Relaxed structures from a DFT study of atomic F adsorbed on hydroxylated monoclinic ZrO2(-111), with 4.5 bridging OH per nm²

They can include metastable forms and reference structures, such as a clean host or a free molecule. Learned potentials proposed many of the starting structures, and made any amorphous part.

A slab (FH12O78Zr36, net moment 1 μB), relaxed in r2SCAN+rVV10 with the first 45 atoms held:
127
Lattice="11.9703 0 0 -4.9808 11.1149 0 0 0 27" pbc="T T F"
H 0.136 2.003 5.001
H 6.455 5.707 5.001
H 0.808 9.414 5
H 7.439 2.711 5.131
H 1.79 6.416 5.131
H -3.862 10.115 5.135
O -0.314 2.757 5.399
O 6.005 6.461 5.4
O 0.357 10.167 5.4
O 7.946 3.331 5.665
O 2.297 7.037 5.664
O -3.355 10.739 5.665
O 10.665 0.424 6.316
O 5.014 4.129 6.315
O -0.636 7.834 6.316
O 4.149 0.677 6.63
O 8.146 0.699 6.563
Zr 9.684 2.355 6.648
O -1.501 4.382 6.631
O 2.496 4.404 6.561
Zr 4.033 6.059 6.648
O -3.155 8.109 6.562
O 4.819 8.087 6.63
Zr -1.617 9.764 6.647
Zr 3.741 2.632 7.046
Zr -1.91 6.337 7.046
Zr 4.411 10.042 7.046
Zr 6.226 0.108 7.101
Zr 0.575 3.813 7.1
Zr 6.894 7.518 7.101
O 1.75 2.014 7.175
O 8.07 5.719 7.178
O 2.42 9.424 7.178
Zr 0.501 0.4 7.405
Zr 6.821 4.106 7.405
Zr 1.17 7.811 7.405
O 5.89 2.14 7.743
O 0.24 5.845 7.743
O 6.559 9.55 7.743
O -0.659 2.231 8.026
O 5.661 5.936 8.027
O 0.011 9.641 8.027
O 8.57 3.07 8.241
O 2.919 6.775 8.241
O -2.731 10.48 8.24
O 3.797 2.998 8.992
O -1.851 6.725 8.984
O 4.464 10.433 8.996
O 6.698 0.198 9.334
O 1.038 3.895 9.305
O 7.345 7.613 9.319
O 0.241 0.315 9.545
O 6.565 4.014 9.546
O 0.913 7.724 9.549
Zr 5.561 2.022 9.837
Zr -0.087 5.736 9.845
Zr 6.213 9.453 9.876
O 4.25 0.463 10.021
O -1.412 4.178 9.989
O 4.909 7.872 10.024
Zr -0.271 2.335 10.142
Zr 6.036 6.048 10.164
Zr 0.396 9.752 10.173
Zr 8.625 3.579 10.253
Zr 2.965 7.25 10.265
Zr -2.679 10.956 10.262
O 9.745 1.749 10.44
O 4.086 5.421 10.405
O -1.555 9.133 10.415
Zr 8.47 0.132 10.63
Zr 2.773 3.857 10.588
Zr -2.882 7.57 10.577
O 1.79 1.86 10.88
O 8.082 5.599 10.871
O 2.453 9.278 10.902
O 7.309 1.991 11.126
O 1.646 5.682 11.106
O -3.995 9.405 11.113
O 4.573 2.904 11.446
O -1.12 6.575 11.443
O 5.201 10.297 11.474
O -0.136 2.941 12.117
O 6.079 6.507 12.198
O 0.433 10.22 12.196
O 8.915 3.749 12.411
O 3.32 7.317 12.395
O -2.317 11.066 12.399
O 2.459 3.739 12.693
O -3.212 7.453 12.683
O 8.078 0.024 12.774
Zr 1.519 1.77 13.026
Zr 7.827 5.519 13.047
Zr 2.179 9.165 13.034
Zr 7.694 2.081 13.226
O 0.274 0.158 13.285
O 9.915 1.643 13.282
Zr 2.121 5.773 13.337
O 0.925 7.568 13.287
Zr -3.543 9.487 13.333
Zr 4.577 3.24 13.393
O 6.6 3.864 13.443
Zr -1.069 6.974 13.38
Zr 5.277 10.59 13.548
Zr -1.277 3.65 13.663
O 5.811 1.46 13.812
O 0.183 5.186 13.795
O 4.187 5.193 13.819
Zr 4.952 7.216 13.794
O -1.47 8.922 13.77
O 6.489 8.858 13.781
Zr -0.691 10.937 13.788
O 3.305 1.749 14.12
O -2.336 5.466 14.13
O 3.961 9.081 14.115
O 0.239 2.508 14.72
O 6.684 6.306 14.773
O 1.04 9.958 14.768
O 8.999 2.67 14.959
O 2.985 6.795 15.046
O -2.623 10.526 15.037
H -0.15 1.732 15.152
H 1.566 10.55 15.317
F 10.203 0.259 15.433
H 9.352 1.896 15.444
H 6.515 5.587 15.391
H 2.538 7.549 15.449
H 1.933 0.153 15.481

A slab (FH12O78Zr36, net moment 1 μB), relaxed in r2SCAN+rVV10 with the first 45 atoms held:
127
Lattice="11.9703 0 0 -4.9808 11.1149 0 0 0 27" pbc="T T F"
H 0.136 2.003 5.001
H 6.455 5.707 5.001
H 0.808 9.414 5
H 7.439 2.711 5.131
H 1.79 6.416 5.131
H -3.862 10.115 5.135
O -0.314 2.757 5.399
O 6.005 6.461 5.4
O 0.357 10.167 5.4
O 7.946 3.331 5.665
O 2.297 7.037 5.664
O -3.355 10.739 5.665
O 10.665 0.424 6.316
O 5.014 4.129 6.315
O -0.636 7.834 6.316
O 4.149 0.677 6.63
O 8.146 0.699 6.563
Zr 9.684 2.355 6.648
O -1.501 4.382 6.631
O 2.496 4.404 6.561
Zr 4.033 6.059 6.648
O -3.155 8.109 6.562
O 4.819 8.087 6.63
Zr -1.617 9.764 6.647
Zr 3.741 2.632 7.046
Zr -1.91 6.337 7.046
Zr 4.411 10.042 7.046
Zr 6.226 0.108 7.101
Zr 0.575 3.813 7.1
Zr 6.894 7.518 7.101
O 1.75 2.014 7.175
O 8.07 5.719 7.178
O 2.42 9.424 7.178
Zr 0.501 0.4 7.405
Zr 6.821 4.106 7.405
Zr 1.17 7.811 7.405
O 5.89 2.14 7.743
O 0.24 5.845 7.743
O 6.559 9.55 7.743
O -0.659 2.231 8.026
O 5.661 5.936 8.027
O 0.011 9.641 8.027
O 8.57 3.07 8.241
O 2.919 6.775 8.241
O -2.731 10.48 8.24
O 3.791 3.011 8.987
O -1.848 6.712 8.991
O 4.464 10.412 8.991
O 6.683 0.189 9.312
O 1.03 3.902 9.321
O 7.356 7.611 9.32
O 0.244 0.313 9.547
O 6.555 4.015 9.542
O 0.909 7.726 9.543
Zr 5.557 2.031 9.84
Zr 6.238 9.438 9.847
Zr -0.097 5.737 9.858
O 4.244 0.466 10.02
O -1.405 4.165 10.025
O 4.915 7.877 10.021
Zr -0.282 2.338 10.169
Zr 6.035 6.044 10.166
Zr 0.385 9.746 10.152
Zr 8.615 3.549 10.257
Zr 2.967 7.259 10.264
Zr -2.687 10.97 10.277
O 9.74 1.717 10.41
O 4.086 5.432 10.415
O -1.557 9.144 10.418
Zr 8.423 0.153 10.585
Zr 2.765 3.867 10.586
Zr -2.868 7.574 10.584
O 1.772 1.878 10.894
O 8.092 5.568 10.87
O 2.437 9.279 10.897
O 7.297 1.983 11.105
O 1.647 5.708 11.114
O -3.998 9.414 11.135
O 4.542 2.892 11.436
O 5.227 10.309 11.441
O -1.107 6.588 11.468
O -0.221 2.805 12.201
O 6.076 6.524 12.186
O 0.457 10.273 12.186
O 8.988 3.62 12.382
O 3.325 7.367 12.407
O -2.335 11.103 12.421
O -3.205 7.444 12.638
O 8.092 0.039 12.69
O 2.44 3.77 12.684
Zr 7.833 5.481 13.005
Zr 2.188 9.175 13.038
Zr 1.525 1.786 13.056
Zr 7.794 2.078 13.316
O 6.6 3.88 13.27
Zr 2.099 5.794 13.345
O 0.924 7.58 13.326
O 0.304 0.142 13.428
Zr 4.603 3.308 13.365
Zr -1.093 6.912 13.436
Zr -3.523 9.452 13.379
Zr 5.28 10.647 13.38
O -1.295 9.021 13.517
Zr -0.607 11.095 13.74
O 5.852 1.511 13.842
O 9.848 1.487 13.804
Zr -1.351 3.523 13.781
O 0.154 5.185 13.806
O 4.191 5.239 13.798
Zr 4.975 7.242 13.793
O 6.496 8.872 13.814
O 3.351 1.818 14.093
O -2.354 5.394 14.082
O 3.987 9.174 14.128
O 6.74 6.294 14.743
O 0.379 2.602 14.768
O 1.031 10.013 14.77
O 8.66 3.1 15.038
O 3.007 6.841 15.043
O -2.611 8.062 14.977
F -2.432 10.627 14.965
H 7.325 6.932 15.177
H 1.558 10.582 15.34
H 0.212 1.883 15.386
H 8.212 3.865 15.417
H 2.555 7.587 15.452
H -2.251 8.65 15.656

A slab (FH12O78Zr36, net moment 1 μB), relaxed in r2SCAN+rVV10 with the first 45 atoms held:
127
Lattice="11.9703 0 0 -4.9808 11.1149 0 0 0 27" pbc="T T F"
H 0.136 2.003 5.001
H 6.455 5.707 5.001
H 0.808 9.414 5
H 7.439 2.711 5.131
H 1.79 6.416 5.131
H -3.862 10.115 5.135
O -0.314 2.757 5.399
O 6.005 6.461 5.4
O 0.357 10.167 5.4
O 7.946 3.331 5.665
O 2.297 7.037 5.664
O -3.355 10.739 5.665
O 10.665 0.424 6.316
O 5.014 4.129 6.315
O -0.636 7.834 6.316
O 4.149 0.677 6.63
O 8.146 0.699 6.563
Zr 9.684 2.355 6.648
O -1.501 4.382 6.631
O 2.496 4.404 6.561
Zr 4.033 6.059 6.648
O -3.155 8.109 6.562
O 4.819 8.087 6.63
Zr -1.617 9.764 6.647
Zr 3.741 2.632 7.046
Zr -1.91 6.337 7.046
Zr 4.411 10.042 7.046
Zr 6.226 0.108 7.101
Zr 0.575 3.813 7.1
Zr 6.894 7.518 7.101
O 1.75 2.014 7.175
O 8.07 5.719 7.178
O 2.42 9.424 7.178
Zr 0.501 0.4 7.405
Zr 6.821 4.106 7.405
Zr 1.17 7.811 7.405
O 5.89 2.14 7.743
O 0.24 5.845 7.743
O 6.559 9.55 7.743
O -0.659 2.231 8.026
O 5.661 5.936 8.027
O 0.011 9.641 8.027
O 8.57 3.07 8.241
O 2.919 6.775 8.241
O -2.731 10.48 8.24
O 3.798 3 8.991
O -1.851 6.727 8.984
O 4.466 10.433 8.997
O 6.699 0.198 9.334
O 1.038 3.896 9.304
O 7.345 7.613 9.32
O 0.241 0.315 9.544
O 6.564 4.014 9.547
O 0.913 7.725 9.549
Zr 5.561 2.023 9.838
Zr -0.087 5.736 9.843
Zr 6.213 9.453 9.876
O 4.25 0.463 10.013
O -1.412 4.178 9.985
O 4.909 7.871 10.022
Zr -0.271 2.336 10.142
Zr 6.035 6.048 10.166
Zr 0.396 9.753 10.172
Zr 8.627 3.578 10.253
Zr 2.966 7.251 10.265
Zr -2.679 10.96 10.26
O 9.747 1.747 10.44
O 4.087 5.421 10.407
O -1.554 9.134 10.418
Zr 8.471 0.131 10.63
Zr 2.773 3.856 10.587
Zr -2.883 7.571 10.575
O 1.789 1.862 10.878
O 8.081 5.599 10.871
O 2.452 9.28 10.899
O 7.314 1.988 11.122
O 1.646 5.684 11.104
O -3.995 9.407 11.112
O 4.562 2.892 11.447
O -1.123 6.573 11.441
O 5.203 10.289 11.48
O -0.136 2.946 12.117
O 6.076 6.51 12.204
O 0.437 10.229 12.195
O 8.935 3.751 12.409
O 3.318 7.324 12.391
O -2.309 11.074 12.395
O 2.455 3.742 12.693
O -3.213 7.46 12.683
O 8.08 0.025 12.774
Zr 1.523 1.777 13.024
Zr 7.826 5.511 13.043
Zr 2.184 9.166 13.032
Zr 7.694 2.082 13.223
O 0.274 0.165 13.264
O 9.916 1.643 13.291
Zr 2.118 5.778 13.329
O 0.922 7.574 13.277
Zr -3.536 9.498 13.321
Zr 4.579 3.25 13.393
O 6.592 3.865 13.356
Zr -1.071 6.98 13.375
Zr 5.285 10.595 13.553
Zr -1.276 3.654 13.664
O 5.818 1.47 13.825
O 0.176 5.194 13.793
O 4.183 5.205 13.794
Zr 4.953 7.207 13.802
O -1.47 8.928 13.775
O 6.513 8.875 13.841
Zr -0.685 10.944 13.787
O 3.31 1.752 14.118
O -2.345 5.482 14.14
O 3.973 9.074 14.109
O 0.241 2.507 14.717
O 6.684 6.274 14.77
O 1.046 9.96 14.767
O 8.995 2.679 14.956
O 2.976 6.795 15.041
O -2.629 10.534 15.034
H -0.149 1.732 15.15
H 1.569 10.556 15.313
F 10.21 0.259 15.44
H 7.186 6.806 15.395
H 2.526 7.544 15.448
H 1.927 0.163 15.474
H 9.341 1.909 15.452
